Relaxed crystal structures

Cs2CrCl4 (C2/c), relaxed in r2SCAN+U:
{"group": "C2/c", "cell": {"a": 7.148, "b": 21.473, "c": 6, "beta": 91.23}, "sites": [["Cs", "4e", 0, 0.6011, 0.25], ["Cs", "4e", 0, 0.8054, 0.25], ["Cr", "4a", 0, 0, 0], ["Cl", "4e", 0, 0.0922, 0.25], ["Cl", "8f", 0.2453, 0.9536, 0.2185], ["Cl", "4e", 0, 0.2862, 0.25]]}

CsCr2Cl6 (Cm), relaxed in r2SCAN+U:
{"group": "Cm", "cell": {"a": 12.866, "b": 7.136, "c": 6.127, "beta": 93.25}, "sites": [["Cs", "2a", 0.333, 0, 0.26], ["Cr", "2a", 0.0113, 0, 0.0083], ["Cr", "2a", 0.0137, 0, 0.5118], ["Cl", "2a", 0.8568, 0, 0.2946], ["Cl", "4b", 0.078, 0.2278, 0.2703], ["Cl", "2a", 0.1712, 0, 0.7251], ["Cl", "4b", 0.9482, 0.2295, 0.7477]]}

CsCrCl3 (Cmcm), relaxed in r2SCAN+U:
{"group": "Cmcm", "cell": {"a": 7.131, "b": 13.095, "c": 6.144}, "sites": [["Cs", "4c", 0, 0.6794, 0.25], ["Cr", "4a", 0, 0, 0], ["Cl", "4c", 0, 0.1737, 0.25], ["Cl", "8g", 0.2336, 0.9343, 0.25]]}
